Relaxed point defects in InGeS3 (P-31m)

Each is one defect in a periodic cell, named by the atoms that it adds and removes. Nearby atoms may have rearranged, and its site needn't be the most stable one. Unless it was free, the lattice is the bulk crystal's, which may come from another functional.

One interstitial Ge atom (Ge13In12S36, charge +2), relaxed in r2SCAN+rVV10:
61
Lattice="9.4465 5.4539 0 0 10.9078 0 0 0 13.0974" pbc="T T T"
Ge 3.206 5.499 1.114
Ge 9.407 5.488 1.122
Ge 6.32 10.872 1.126
S 2.096 3.594 1.578
S 5.358 5.425 1.645
S 5.198 9.026 1.644
S 2.156 10.907 1.609
S 5.21 12.772 1.598
S 8.344 14.502 1.634
S 2.089 7.346 1.651
S 8.361 7.362 1.664
S 8.478 10.88 1.665
Ge 3.157 12.716 3.258
S 0.945 5.449 4.844
S 7.4 9.032 4.837
S 1.079 1.838 4.931
S 4.214 3.585 4.9
S 7.263 5.438 4.859
S 4.202 7.341 4.868
S 1.113 9.008 4.86
S 4.139 10.925 4.918
S 7.369 12.811 4.859
Ge 3.093 5.475 5.38
Ge 6.344 10.91 5.379
Ge 9.422 16.287 5.394
In 6.284 7.254 6.534
In 3.096 9.004 6.637
In 9.401 9.137 6.604
In 9.432 12.706 6.56
In 6.352 14.529 6.622
In 3.135 12.697 6.755
Ge 3.139 5.428 7.721
Ge 9.439 5.449 7.736
Ge 6.28 10.885 7.721
S 5.299 5.417 8.242
S 8.337 7.316 8.233
S 5.206 9.002 8.232
S 2.023 3.576 8.276
S 2.021 7.267 8.287
S 2.148 10.839 8.3
S 8.431 10.903 8.281
S 5.228 12.762 8.29
S 8.391 14.465 8.276
S 1.066 1.908 11.329
S 4.276 3.625 11.306
S 7.321 5.522 11.315
S 4.266 7.318 11.332
S 7.366 9.059 11.325
S 4.155 10.907 11.314
S 0.984 5.493 11.37
S 1.117 9.051 11.362
S 7.402 12.805 11.372
Ge 3.151 5.464 11.871
Ge 0.027 10.918 11.879
Ge 6.307 10.933 11.882
In 3.168 1.84 12.858
In 6.348 3.717 12.961
In 3.195 9.05 12.984
In 9.387 9.104 12.99
In 0.016 7.289 13.082
In 6.315 7.284 13.051

One interstitial Ge atom (Ge13In12S36, charge +4), relaxed in r2SCAN+rVV10:
61
Lattice="9.4465 5.4539 0 0 10.9078 0 0 0 13.0974" pbc="T T T"
In 0.011 7.306 0.09
Ge 3.238 5.504 1.228
Ge 9.377 5.549 1.252
Ge 6.28 10.85 1.252
S 2.183 3.54 1.721
S 5.396 5.43 1.706
S 2.097 7.357 1.728
S 8.312 7.419 1.735
S 5.156 9 1.718
S 5.072 12.716 1.749
S 8.337 14.533 1.719
S 8.442 10.906 1.777
S 2.142 11.048 1.769
Ge 3.138 12.7 3.275
S 1.198 1.775 4.81
S 4.108 3.502 4.775
S 0.896 5.432 4.823
S 7.29 5.404 4.811
S 4.197 7.304 4.815
S 1.152 8.953 4.828
S 7.408 9.035 4.787
S 4.14 11.026 4.792
S 7.392 12.84 4.825
Ge 3.052 5.446 5.296
Ge 0.022 10.79 5.305
Ge 6.362 10.936 5.298
In 6.301 7.234 6.456
In 0.001 7.243 6.558
In 3.066 8.932 6.631
In 9.371 9.186 6.618
In 6.435 14.499 6.616
In 3.153 12.68 6.776
Ge 0.034 0.023 7.664
Ge 3.164 5.375 7.652
Ge 6.247 10.877 7.653
S 5.19 8.976 8.149
S 2.011 3.554 8.23
S 5.332 5.375 8.153
S 8.346 7.32 8.17
S 8.457 14.489 8.248
S 2.046 7.195 8.271
S 2.178 10.816 8.261
S 8.382 10.924 8.267
S 5.243 12.767 8.258
S 1.05 1.956 11.419
S 4.292 3.632 11.368
S 7.372 5.567 11.373
S 4.26 7.269 11.38
S 7.328 9.111 11.391
S 4.142 10.908 11.382
S 0.959 5.49 11.483
S 1.135 9.069 11.482
S 7.39 12.845 11.49
Ge 0.063 0.04 11.991
Ge 3.128 5.437 11.971
Ge 6.283 10.977 11.991
In 3.17 1.858 12.86
In 6.371 3.806 12.991
In 3.242 9.003 13.012
In 6.304 7.307 13.084
In 9.324 9.124 13.066

One interstitial Ge atom (Ge13In12S36, charge -2), relaxed in r2SCAN+rVV10:
61
Lattice="9.4465 5.4539 0 0 10.9078 0 0 0 13.0974" pbc="T T T"
In 0.002 3.596 0.014
In 6.329 7.265 0.033
Ge 6.264 10.956 1.048
Ge 3.116 5.508 1.131
S 2.542 11.192 1.272
S 5.197 12.842 1.493
S 8.025 14.311 1.528
Ge 9.398 16.182 1.538
S 2.111 3.594 1.583
S 5.264 5.449 1.641
S 2.024 7.396 1.643
S 5.224 9.059 1.613
S 8.426 10.868 1.62
S 8.334 7.318 1.699
Ge 1.604 9.97 3.248
S 7.264 5.446 4.821
S 4.244 3.594 4.902
S 4.207 7.278 4.912
S 7.354 9.044 4.87
S 4.06 10.89 4.876
S 7.387 12.713 4.944
Ge 0.122 0.09 4.975
S 1.079 2.208 5
S 0.927 5.412 5.014
S 1.025 8.553 5.249
Ge 6.238 10.88 5.388
Ge 3.09 5.422 5.475
In 6.32 7.214 6.484
In 6.323 14.536 6.514
In 3.111 1.822 6.556
In 3.095 8.988 6.641
In 9.416 9.079 6.714
In 9.38 12.569 6.903
Ge 0.024 10.857 7.383
Ge 6.185 10.866 7.725
Ge 3.167 5.404 7.82
S 8.349 7.206 8.169
S 5.193 8.941 8.23
S 2.112 10.88 8.188
S 8.32 14.566 8.235
S 5.343 5.41 8.269
S 5.174 12.764 8.258
S 2.088 3.541 8.377
S 8.324 10.787 8.404
S 2.092 7.23 8.47
S 4.211 10.916 11.144
S 4.239 3.742 11.204
S 7.403 12.76 11.242
S 0.968 1.858 11.378
S 0.95 5.485 11.366
S 7.359 5.513 11.45
S 4.263 7.38 11.381
S 7.413 9.006 11.356
S 1.052 9.069 11.434
Ge 6.33 10.894 11.802
Ge 3.1 5.555 11.89
Ge 0.036 10.894 12.229
In 3.228 1.937 12.704
In 6.264 3.646 12.885
In 3.186 9.174 12.978
In 9.393 12.741 13.077

One interstitial Ge atom (Ge13In12S36, charge -4), loosely relaxed in r2SCAN+rVV10:
61
Lattice="9.4465 5.4539 0 0 10.9078 0 0 0 13.0974" pbc="T T T"
Ge 6.185 10.874 1.042
Ge 3.066 5.49 1.114
S 5.114 8.979 1.517
S 2.336 10.827 1.51
S 1.981 3.619 1.609
S 5.222 5.461 1.61
S 1.988 7.35 1.615
S 8.168 7.522 1.572
S 8.34 10.846 1.607
S 5.079 12.719 1.608
S 8.05 14.193 1.566
Ge 9.302 5.387 1.922
Ge 2.072 1.453 3.96
S 4.502 3.803 4.49
S 1.123 5.668 4.537
Ge 6.361 10.627 4.603
S 7.381 5.405 4.784
S 1.068 8.907 4.826
S 7.476 12.71 4.785
S 4.293 7.368 4.894
Ge 0.198 10.991 4.995
S 7.905 8.773 5.153
Ge 3.163 5.36 5.264
S 3.673 11.201 5.26
S 1.785 2.852 5.875
In 6.323 14.472 6.292
In 0.024 7.147 6.374
In 6.36 7.202 6.44
In 3.08 9.028 6.476
Ge 6.251 10.801 7.109
In 9.321 8.968 7.265
Ge 0.036 10.877 7.441
In 3.118 12.586 7.531
Ge 3.169 5.376 7.667
S 8.388 14.455 7.994
S 5.35 5.355 8.119
S 5.231 9.026 8.063
S 2.056 7.251 8.155
S 8.286 11.012 8.187
S 5.476 12.694 8.166
S 8.271 7.035 8.452
S 2 10.623 8.533
S 2.143 3.794 8.877
S 7.298 9.037 11.237
S 4.063 10.919 11.218
S 4.145 7.291 11.274
S 7.286 12.749 11.257
S 4.174 3.571 11.387
S 0.87 5.496 11.388
S 0.949 1.765 11.527
S 7.298 5.431 11.492
S 0.892 9.085 11.479
Ge 6.209 10.892 11.785
Ge 3.049 5.447 11.873
Ge 9.347 5.406 12.505
In 3.051 9.062 12.932
In 6.207 3.602 13.021
In 6.248 7.25 13.005
In 9.32 9.059 13.026
In 3.059 12.662 13.044
In 9.316 12.724 13.07

One interstitial Ge atom (Ge13In12S36, charge +3, atomic moments summing to 0.7 μB), relaxed in r2SCAN+rVV10:
61
Lattice="9.4465 5.4539 0 0 10.9078 0 0 0 13.0974" pbc="T T T"
In 0.016 7.301 0.047
Ge 3.213 5.517 1.184
Ge 9.386 5.521 1.199
Ge 6.307 10.865 1.202
S 2.138 3.577 1.656
S 5.367 5.438 1.692
S 2.087 7.367 1.711
S 8.335 7.393 1.712
S 5.184 9.019 1.699
S 8.465 10.9 1.735
S 2.144 10.979 1.692
S 5.15 12.751 1.677
S 8.339 14.517 1.688
Ge 3.159 12.706 3.275
S 0.925 5.436 4.83
S 7.275 5.413 4.839
S 4.202 7.321 4.847
S 1.13 8.976 4.847
S 7.408 9.023 4.817
S 7.381 12.814 4.848
S 1.134 1.8 4.881
S 4.172 3.546 4.856
S 4.143 10.963 4.866
Ge 3.074 5.459 5.345
Ge 6.356 10.912 5.346
Ge 9.443 16.261 5.354
In 6.296 7.235 6.497
In 3.082 8.969 6.636
In 9.4 9.147 6.603
In 9.441 12.694 6.562
In 6.387 14.507 6.618
In 3.145 12.683 6.774
Ge 3.154 5.399 7.695
Ge 0.009 10.906 7.705
Ge 6.273 10.873 7.694
S 5.319 5.389 8.203
S 8.345 7.313 8.203
S 5.202 8.983 8.189
S 2.02 3.561 8.259
S 2.036 7.23 8.284
S 2.16 10.821 8.285
S 8.418 10.901 8.272
S 5.239 12.756 8.279
S 8.421 14.466 8.265
S 1.055 1.939 11.385
S 4.281 3.639 11.351
S 0.971 5.495 11.439
S 7.339 5.545 11.358
S 4.259 7.31 11.375
S 1.124 9.069 11.441
S 7.349 9.088 11.371
S 4.147 10.91 11.365
S 7.391 12.833 11.451
Ge 0.038 0.034 11.945
Ge 3.139 5.464 11.934
Ge 6.296 10.958 11.948
In 3.167 1.857 12.868
In 6.35 3.765 13
In 3.212 9.043 13.028
In 9.358 9.117 13.045
In 6.305 7.3 13.079

One interstitial Ge atom (Ge13In12S36, charge -1, atomic moments summing to 0.7 μB), loosely relaxed in r2SCAN+rVV10:
61
Lattice="9.4465 5.4539 0 0 10.9078 0 0 0 13.0974" pbc="T T T"
In 0.026 3.643 0.026
In 6.352 7.296 0.042
Ge 3.15 5.528 1.147
Ge 6.29 10.984 1.066
S 2.516 11.187 1.268
S 5.209 12.862 1.532
S 2.129 3.625 1.609
S 2.045 7.424 1.635
S 5.227 9.092 1.615
S 8.45 10.911 1.638
S 8.133 14.358 1.602
Ge 9.442 16.287 1.565
S 5.294 5.489 1.675
S 8.352 7.385 1.744
Ge 1.782 9.893 3.216
S 7.211 5.398 4.792
S 7.334 9.003 4.839
S 1.081 2.059 4.92
S 4.207 3.553 4.876
S 4.162 7.266 4.897
S 4.044 10.865 4.884
S 7.361 12.687 4.916
S 0.906 5.4 4.972
Ge 0.036 10.879 5.016
S 0.979 8.603 5.211
Ge 3.072 5.389 5.445
Ge 6.234 10.845 5.374
In 6.285 7.195 6.478
In 6.277 14.486 6.51
In 3.085 1.798 6.561
In 9.403 9.027 6.618
In 3.094 8.969 6.673
In 9.329 12.55 6.878
Ge 9.42 16.3 7.424
Ge 6.187 10.84 7.714
Ge 3.131 5.378 7.79
S 5.307 5.385 8.24
S 8.323 7.212 8.151
S 5.184 8.926 8.238
S 2.08 10.852 8.184
S 5.151 12.729 8.248
S 8.286 14.528 8.227
S 2.041 3.518 8.332
S 2.045 7.212 8.425
S 8.328 10.747 8.369
S 4.281 3.767 11.237
S 4.223 10.961 11.17
S 7.411 12.809 11.282
S 0.998 1.891 11.411
S 0.97 5.513 11.372
S 4.291 7.384 11.371
S 7.428 9.041 11.376
S 1.064 9.109 11.439
S 7.367 5.526 11.481
Ge 6.349 10.931 11.819
Ge 3.121 5.571 11.901
Ge 0.043 10.93 12.247
In 3.251 1.988 12.725
In 3.22 9.18 12.921
In 6.309 3.682 12.981
In 9.41 12.776 13.071

One interstitial Ge atom (Ge13In12S36, charge -3, atomic moments summing to 0.7 μB), loosely relaxed in r2SCAN+rVV10:
61
Lattice="9.4465 5.4539 0 0 10.9078 0 0 0 13.0974" pbc="T T T"
Ge 3.097 5.49 1.098
Ge 6.211 10.873 1.1
S 5.129 8.984 1.548
S 2.303 10.796 1.524
S 2.014 3.617 1.619
Ge 9.369 5.435 1.616
S 5.252 5.484 1.621
S 2.029 7.353 1.615
S 8.205 7.475 1.622
S 8.371 10.862 1.643
S 8.183 14.312 1.642
S 5.117 12.731 1.652
Ge 1.961 1.453 3.996
S 4.47 3.796 4.471
S 1.104 5.671 4.511
Ge 6.335 10.608 4.626
S 7.356 5.389 4.76
S 1.028 8.901 4.823
S 7.447 12.688 4.773
S 4.279 7.37 4.881
Ge 0.146 10.967 5.067
Ge 3.143 5.366 5.24
S 7.884 8.762 5.171
S 3.624 11.203 5.238
S 1.752 2.862 5.879
In 6.297 14.451 6.275
In 6.334 7.189 6.435
In 9.442 12.581 6.365
In 3.05 9.021 6.458
Ge 6.228 10.797 7.121
In 9.302 8.959 7.291
In 3.1 12.577 7.507
Ge 9.442 16.306 7.489
Ge 3.148 5.37 7.641
S 8.353 14.429 8.003
S 5.331 5.338 8.094
S 2.026 7.239 8.134
S 5.202 9.016 8.054
S 8.264 11 8.196
S 5.444 12.687 8.173
S 8.249 7.031 8.472
S 1.984 10.62 8.523
S 2.137 3.785 8.868
S 4.167 7.284 11.257
S 7.329 9.049 11.29
S 4.086 10.931 11.27
S 7.31 12.777 11.346
S 4.218 3.568 11.398
S 0.89 5.5 11.398
S 0.922 9.057 11.43
S 0.994 1.817 11.494
S 7.275 5.43 11.47
Ge 6.232 10.904 11.844
Ge 3.074 5.433 11.859
Ge 9.373 5.427 12.285
In 3.078 9.036 12.905
In 6.247 7.262 13
In 3.097 1.788 13.059
In 6.233 3.622 13.091
In 9.36 9.082 13.055
In 9.363 12.727 13.096

One interstitial S atom (Ge12In12S37, charge +2), loosely relaxed in r2SCAN+rVV10:
61
Lattice="9.4465 5.4539 0 0 10.9078 0 0 0 13.0974" pbc="T T T"
In 6.187 7.326 0.016
S 1.573 11.198 0.751
Ge 3.026 5.495 1.009
Ge 6.153 10.936 1.031
S 2.01 3.545 1.397
S 1.944 7.38 1.516
S 4.896 12.737 1.466
S 5.166 5.463 1.61
S 4.966 9.12 1.557
S 8.337 10.855 1.56
S 8.019 14.299 1.586
S 8.208 7.382 1.653
Ge 8.554 5.351 2.452
S 1.346 10.32 2.59
S 7.644 5.435 4.551
S 1.256 1.954 4.921
S 4.421 3.618 4.883
S 1.12 5.509 4.878
S 4.393 7.354 4.886
S 7.495 9.038 4.902
S 4.242 10.944 4.895
S 7.499 12.808 4.942
S 1.24 9.014 5.003
Ge 3.292 5.476 5.392
Ge 6.405 10.917 5.418
Ge 0.238 10.956 5.455
In 0.129 3.671 6.574
In 0.11 7.239 6.649
In 6.324 7.42 6.645
In 3.276 9.124 6.624
In 3.26 12.741 6.594
In 6.33 14.426 6.669
Ge 3.28 5.477 7.732
Ge 0.053 0.032 7.773
Ge 6.406 10.922 7.759
S 5.473 5.465 8.216
S 8.403 7.356 8.239
S 8.428 14.503 8.248
S 2.198 3.603 8.27
S 2.191 7.334 8.288
S 5.284 9.083 8.332
S 2.214 10.92 8.289
S 8.563 10.88 8.303
S 5.269 12.751 8.334
S 4.322 3.774 11.111
S 4.122 10.941 11.139
S 0.994 1.897 11.177
S 0.957 5.514 11.198
S 4.282 7.353 11.245
S 0.992 9.003 11.26
S 7.327 9.019 11.322
S 7.317 12.814 11.306
S 7.436 5.503 11.628
Ge 3.112 5.54 11.766
Ge 6.255 10.915 11.792
Ge 0.16 10.904 12.005
In 3.215 2.017 12.565
In 3.118 9.085 12.78
In 9.418 9.149 12.873
In 6.152 3.649 13.018
In 9.373 12.682 12.95

One interstitial S atom (Ge12In12S37, charge +4), loosely relaxed in r2SCAN+rVV10:
61
Lattice="9.4465 5.4539 0 0 10.9078 0 0 0 13.0974" pbc="T T T"
Ge 3.193 5.477 1.102
Ge 9.371 5.498 1.089
Ge 6.378 10.76 1.28
S 2.142 10.954 1.502
S 8.283 14.503 1.548
S 2.175 3.543 1.603
S 5.367 5.39 1.581
S 2.092 7.339 1.667
S 8.336 7.361 1.661
S 5.17 8.979 1.713
S 8.522 10.882 1.766
S 5.397 12.711 2.059
S 3.811 12.33 3.267
S 4.303 10.784 4.479
S 7.443 8.985 4.775
S 7.408 12.848 4.832
S 1.176 1.799 4.944
S 7.302 5.428 4.876
S 0.961 5.456 4.887
S 4.19 3.56 5.047
S 4.175 7.386 4.986
S 1.181 9.018 4.966
Ge 6.481 10.906 5.259
Ge 3.096 5.485 5.447
Ge 0.017 10.855 5.448
In 6.292 7.223 6.542
In 9.399 9.091 6.552
In 9.415 12.691 6.59
In 6.345 14.559 6.642
In 2.972 1.897 6.864
In 2.971 8.901 6.886
Ge 6.191 10.884 7.623
Ge 3.134 5.416 7.816
Ge 9.397 5.441 7.789
S 8.314 7.333 8.247
S 5.186 9.003 8.208
S 8.337 10.88 8.199
S 5.163 12.745 8.218
S 5.298 5.418 8.308
S 8.361 14.441 8.31
S 1.928 3.631 8.37
S 1.937 7.195 8.426
S 2.116 10.863 8.379
S 7.337 5.623 11.208
S 0.961 1.984 11.276
S 4.233 3.642 11.278
S 4.261 7.351 11.328
S 1.111 9.068 11.343
S 0.947 5.498 11.385
S 7.328 9.154 11.442
S 4.128 10.975 11.426
S 7.376 12.827 11.429
Ge 0.025 0.041 11.825
Ge 3.123 5.505 11.856
Ge 6.254 11.015 12.017
In 2.983 1.932 12.787
In 6.364 3.887 12.765
In 6.303 7.32 13.046
In 3.157 9.05 13.005
In 0.033 7.302 13.087
In 9.41 9.139 13.092

One interstitial S atom (Ge12In12S37, charge -2), loosely relaxed in r2SCAN+rVV10:
61
Lattice="9.4465 5.4539 0 0 10.9078 0 0 0 13.0974" pbc="T T T"
Ge 3.292 5.453 1.016
Ge 0.142 10.912 1.093
S 5.417 8.696 1.281
Ge 6.374 10.938 1.345
S 5.378 13.109 1.3
S 5.456 5.438 1.451
S 2.181 3.589 1.574
S 2.167 7.293 1.596
S 8.446 7.289 1.571
S 2.315 10.881 1.599
S 8.466 14.518 1.559
S 8.607 10.917 1.662
S 5.124 10.886 3.214
S 0.874 5.474 4.919
S 7.165 5.476 4.934
S 7.341 12.837 4.936
S 0.945 1.896 5.002
S 4.092 3.56 4.952
S 4.066 7.372 4.985
S 0.951 9.028 4.992
S 7.325 8.963 4.955
Ge 6.127 10.895 5.183
Ge 3.029 5.453 5.431
S 3.659 10.901 5.429
Ge 9.329 5.456 5.501
In 6.179 3.61 6.559
In 6.165 7.291 6.595
In 9.283 9.088 6.608
In 9.286 12.739 6.602
In 2.963 1.845 6.876
In 2.956 9.066 6.894
Ge 6.161 10.913 7.584
Ge 3.032 5.452 7.771
Ge 9.277 5.463 7.842
S 8.312 10.903 8.224
S 5.196 5.425 8.278
S 8.192 7.336 8.335
S 5.175 9.042 8.333
S 5.171 12.772 8.319
S 8.201 14.483 8.321
S 1.893 3.625 8.359
S 1.883 7.267 8.372
S 1.917 10.903 8.565
S 4.278 3.617 11.141
S 7.485 5.461 11.164
S 4.245 7.311 11.15
S 1.035 5.464 11.328
S 1.225 9.018 11.344
S 7.548 9.121 11.31
S 7.532 12.716 11.309
S 1.193 1.911 11.359
S 4.286 10.921 11.351
Ge 3.209 5.448 11.772
Ge 0.176 10.905 11.857
Ge 6.413 10.909 12.043
In 6.409 7.216 12.715
In 6.415 14.596 12.746
In 3.31 9.052 13.013
In 3.297 12.76 12.978
In 0.074 3.645 13.081
In 0.09 7.268 13.055

One interstitial S atom (Ge12In12S37, charge -4), loosely relaxed in r2SCAN+rVV10:
61
Lattice="9.4465 5.4539 0 0 10.9078 0 0 0 13.0974" pbc="T T T"
In 0.075 3.62 0.006
Ge 3.286 5.457 1.034
Ge 0.127 10.896 1.11
S 5.434 8.686 1.274
Ge 6.37 10.954 1.342
S 5.436 13.123 1.331
S 5.46 5.438 1.436
S 8.45 14.497 1.544
S 2.162 7.298 1.601
S 8.433 7.262 1.604
S 2.175 3.644 1.669
S 2.29 10.87 1.652
S 8.587 10.925 1.69
S 5.111 10.874 3.199
S 7.287 5.423 4.743
S 4.065 3.579 4.945
S 0.845 5.463 4.937
S 4.008 7.34 4.895
S 7.352 9.005 4.906
S 7.311 12.865 4.916
S 0.981 1.908 5.003
S 1.01 9.019 4.992
Ge 6.161 10.909 5.169
Ge 3.004 5.461 5.448
Ge 9.37 5.448 5.458
S 3.705 10.913 5.456
In 6.174 7.231 6.542
In 6.184 3.704 6.555
In 9.256 9.069 6.618
In 9.272 12.758 6.578
In 2.99 1.861 6.89
In 3.014 9.028 6.896
Ge 6.156 10.913 7.58
Ge 3.009 5.454 7.799
Ge 9.324 5.474 7.815
S 8.313 10.922 8.216
S 5.197 12.787 8.311
S 8.241 14.514 8.328
S 1.859 3.616 8.359
S 5.117 5.416 8.397
S 1.842 7.26 8.383
S 8.259 7.325 8.375
S 5.205 9.061 8.364
S 1.964 10.88 8.549
S 4.246 3.622 11.139
S 7.467 5.444 11.169
S 4.214 7.328 11.167
S 1.161 1.88 11.32
S 1.032 5.461 11.321
S 1.211 9.023 11.345
S 7.534 9.116 11.298
S 7.516 12.695 11.289
S 4.266 10.924 11.361
Ge 3.196 5.453 11.784
Ge 0.17 10.906 11.864
Ge 6.391 10.892 12.035
In 6.399 7.213 12.697
In 6.391 14.576 12.716
In 3.299 9.069 13.036
In 3.279 12.781 13.03
In 0.083 7.256 13.052

One interstitial S atom (Ge12In12S37, charge +1, atomic moments summing to 0.7 μB), loosely relaxed in r2SCAN+rVV10:
61
Lattice="9.4465 5.4539 0 0 10.9078 0 0 0 13.0974" pbc="T T T"
In 6.246 7.325 0.009
S 1.64 11.131 0.747
Ge 3.064 5.499 1.037
Ge 6.186 10.945 1.04
S 2.039 3.573 1.461
S 1.981 7.378 1.52
S 5.004 9.117 1.544
S 4.956 12.751 1.515
S 8.141 14.278 1.45
S 5.215 5.454 1.609
S 8.274 7.439 1.555
S 8.362 10.87 1.565
Ge 8.493 5.363 2.464
S 1.352 10.371 2.595
S 1.179 1.929 4.941
S 4.363 3.62 4.852
S 1.077 5.506 4.865
S 7.458 5.492 4.856
S 4.334 7.358 4.88
S 7.475 9.055 4.861
S 4.217 10.94 4.859
S 7.473 12.816 4.902
S 1.16 9.035 5.03
Ge 3.245 5.475 5.378
Ge 6.384 10.925 5.373
Ge 0.142 10.957 5.543
In 0.09 3.666 6.57
In 0.068 7.253 6.642
In 6.363 7.345 6.592
In 3.255 9.115 6.608
In 3.252 12.744 6.561
In 6.351 14.519 6.609
Ge 3.247 5.47 7.719
Ge 6.381 10.927 7.711
Ge 0.057 0.035 7.855
S 2.168 3.593 8.247
S 5.414 5.469 8.244
S 2.158 7.327 8.274
S 8.404 7.365 8.295
S 5.294 9.064 8.27
S 2.239 10.92 8.292
S 8.532 10.891 8.277
S 5.275 12.777 8.27
S 8.41 14.505 8.287
S 1.035 1.89 11.205
S 4.334 3.739 11.154
S 0.987 5.484 11.211
S 4.311 7.322 11.247
S 1.032 9.005 11.23
S 4.129 10.945 11.171
S 7.341 9.036 11.301
S 7.329 12.793 11.267
S 7.462 5.502 11.574
Ge 3.139 5.518 11.794
Ge 6.267 10.918 11.799
Ge 0.178 10.893 11.998
In 3.228 2.009 12.655
In 3.146 9.059 12.776
In 9.423 9.132 12.914
In 9.402 12.666 12.914
In 6.213 3.635 13.012

One interstitial S atom (Ge12In12S37, charge +3, atomic moments summing to 0.7 μB), loosely relaxed in r2SCAN+rVV10:
61
Lattice="9.4465 5.4539 0 0 10.9078 0 0 0 13.0974" pbc="T T T"
Ge 9.33 5.425 1.042
Ge 3.149 5.398 1.1
Ge 6.361 10.71 1.238
S 2.072 10.844 1.504
S 8.231 14.441 1.529
S 2.128 3.464 1.59
S 5.326 5.326 1.564
S 8.301 7.29 1.635
S 2.048 7.257 1.661
S 5.146 8.928 1.679
S 8.518 10.791 1.712
S 5.49 12.673 2.064
S 3.889 12.296 3.256
S 4.366 10.762 4.508
S 7.505 9.041 4.818
S 1.212 1.879 4.946
S 0.991 5.527 4.912
S 7.343 5.506 4.885
S 7.445 12.9 4.871
S 4.246 3.683 5.045
S 4.202 7.459 5.022
S 1.2 9.08 4.979
Ge 6.512 10.953 5.304
Ge 0.056 10.932 5.448
Ge 3.121 5.559 5.503
In 0.001 3.707 6.589
In 6.347 3.729 6.644
In 6.328 7.296 6.565
In 9.436 12.757 6.62
In 3.034 1.984 6.818
In 3.003 8.975 6.894
Ge 6.24 10.938 7.652
Ge 3.152 5.507 7.848
Ge 9.439 5.514 7.786
S 5.216 9.063 8.238
S 8.378 10.941 8.247
S 5.189 12.801 8.222
S 5.319 5.492 8.333
S 8.351 7.393 8.266
S 8.381 14.525 8.309
S 1.983 3.685 8.382
S 2.158 10.945 8.365
S 1.956 7.285 8.459
S 0.936 1.9 11.247
S 7.262 5.574 11.182
S 4.19 3.567 11.282
S 4.202 7.297 11.336
S 1.054 9.012 11.311
S 0.916 5.445 11.377
S 7.291 9.087 11.391
S 4.091 10.925 11.421
S 7.342 12.765 11.397
Ge 9.398 5.427 11.796
Ge 3.088 5.434 11.859
Ge 6.231 10.944 11.988
In 6.324 3.817 12.746
In 2.929 1.835 12.815
In 6.26 7.267 13.029
In 3.088 9.007 13.002
In 9.372 9.049 13.038
In 9.434 12.696 13.077

One interstitial S atom (Ge12In12S37, charge -1, atomic moments summing to 0.7 μB), relaxed in r2SCAN+rVV10:
61
Lattice="9.4465 5.4539 0 0 10.9078 0 0 0 13.0974" pbc="T T T"
Ge 3.249 5.465 1.043
Ge 0.102 10.925 1.107
Ge 6.303 10.942 1.331
S 5.299 13.107 1.296
S 5.418 5.441 1.51
S 5.312 8.848 1.478
S 2.142 3.601 1.592
S 2.135 7.312 1.619
S 8.431 7.314 1.627
S 2.277 10.903 1.609
S 8.411 14.528 1.564
S 8.528 10.928 1.696
S 5.084 11.365 3.384
S 7.343 8.959 4.844
S 0.959 1.861 4.921
S 4.163 3.523 4.898
S 0.916 5.454 4.918
S 7.208 5.454 4.893
S 4.095 7.319 4.963
S 0.992 8.977 5.004
S 7.523 12.829 4.969
Ge 6.311 10.913 5.182
S 3.662 10.751 5.271
Ge 3.072 5.399 5.419
Ge 9.37 5.414 5.467
In 9.333 9.062 6.549
In 6.243 14.503 6.537
In 6.192 7.249 6.551
In 3.001 1.803 6.69
In 9.368 12.708 6.697
In 2.975 8.976 6.87
Ge 6.16 10.886 7.563
Ge 3.08 5.384 7.758
Ge 9.323 5.448 7.81
S 8.309 10.834 8.206
S 5.153 12.742 8.232
S 1.944 3.543 8.293
S 5.241 5.39 8.266
S 8.225 7.325 8.275
S 5.19 9.01 8.277
S 8.239 14.483 8.338
S 1.946 7.202 8.411
S 1.99 10.882 8.467
S 4.254 3.641 11.158
S 7.424 5.532 11.222
S 1.012 5.489 11.348
S 4.27 7.345 11.257
S 1.17 9.041 11.344
S 7.498 12.725 11.326
S 1.14 1.929 11.351
S 7.478 9.093 11.388
S 4.241 10.924 11.351
Ge 3.191 5.475 11.799
Ge 0.121 10.927 11.867
Ge 6.367 10.922 12.036
In 6.401 3.718 12.735
In 3.219 1.862 12.938
In 6.38 7.263 12.932
In 3.243 9.08 13.018
In 0.046 3.673 13.094
In 0.059 7.282 13.077

In in place of one Ge atom (Ge11In13S36, charge +1), relaxed in r2SCAN+rVV10:
60
Lattice="9.4465 5.4539 0 0 10.9078 0 0 0 13.0974" pbc="T T T"
In 9.371 9.138 0.143
In 3.248 12.671 0.155
S 8.651 14.969 1.081
Ge 3.158 5.45 1.15
Ge 6.347 10.975 1.174
S 5.333 5.43 1.618
S 2.061 7.326 1.621
S 2.082 3.576 1.737
S 5.262 9.087 1.689
S 8.506 11.104 1.702
S 5.388 12.917 1.7
S 8.062 7.639 1.792
S 2.604 10.778 1.796
In 0.427 0.714 2.292
S 1.005 1.762 4.801
S 4.212 3.553 4.859
S 0.958 5.433 4.858
S 7.246 5.435 4.865
S 4.203 7.309 4.862
S 1.057 9.005 4.855
S 7.371 9.034 4.887
S 4.122 10.915 4.891
S 7.364 12.78 4.893
Ge 3.122 5.422 5.381
Ge 6.284 10.9 5.424
Ge 9.381 16.272 5.483
In 6.264 7.254 6.561
In 3.132 9.06 6.557
In 9.396 9.116 6.575
In 3.184 12.703 6.58
In 9.422 12.694 6.57
In 6.269 14.519 6.575
Ge 3.123 5.423 7.719
Ge 6.279 10.891 7.76
Ge 9.432 16.351 7.81
S 2.029 3.526 8.21
S 5.283 5.407 8.259
S 2.03 7.286 8.254
S 8.333 7.321 8.257
S 5.193 9.003 8.255
S 2.162 10.876 8.254
S 8.441 10.884 8.288
S 5.195 12.76 8.292
S 8.347 14.462 8.27
S 7.265 5.481 11.343
S 7.383 12.779 11.34
S 4.12 3.481 11.359
S 0.961 5.314 11.361
S 4.2 7.267 11.357
S 1.119 9.022 11.351
S 7.404 9.043 11.406
S 4.15 10.933 11.411
Ge 3.109 5.378 11.909
Ge 6.312 10.906 11.931
S 0.93 1.588 11.962
Ge 9.262 16.033 12.235
In 6.219 3.644 12.918
In 0.053 7.203 12.937
In 6.271 7.268 13.027
In 3.174 9.057 13.021
